Relaxed point defects in Fe3B (I-4)

Each is one defect in a periodic cell, named by the atoms that it adds and removes. Nearby atoms may have rearranged, and its site needn't be the most stable one. Unless it was free, the lattice is the bulk crystal's, which may come from another functional.

One interstitial H atom (B8Fe24H, net moment 58.4 μB), relaxed in r2SCAN with the lattice free:
33
Lattice="4.3084 -4.3057 2.1415 4.3102 4.3084 2.1433 -4.3096 4.3074 6.4306" pbc="T T T"
B 1.77 -0.333 1.132
Fe 3.55 -0.956 2.086
Fe 2.443 1.544 2.09
Fe 4.523 -3.121 3.14
B 0.322 1.772 3.139
Fe 4.081 3.121 3.134
H 4.302 0.005 3.204
Fe 1.182 -0.225 3.274
Fe 1.855 2.764 4.246
Fe 2.745 -1.868 4.323
Fe 5.254 -0.755 4.325
Fe 3.351 0.755 4.33
Fe 5.846 1.863 4.321
Fe -0.738 3.398 4.283
Fe 0.22 1.184 5.281
B 3.974 2.535 5.283
B 1.773 -0.33 5.434
B 6.835 0.335 5.433
Fe 3.121 4.525 5.412
Fe 5.041 0.915 6.431
Fe 2.439 1.559 6.392
Fe 0.91 3.573 6.417
Fe -0.914 5.043 6.415
Fe -1.545 2.446 6.451
Fe 1.558 6.171 6.454
B 0.335 1.776 7.41
Fe 4.093 3.124 7.43
B -0.332 6.839 7.41
Fe 1.183 -0.218 7.56
B 2.538 4.634 7.56
Fe 1.869 2.753 8.522
Fe 0.755 5.255 8.511
Fe 3.123 4.534 9.71
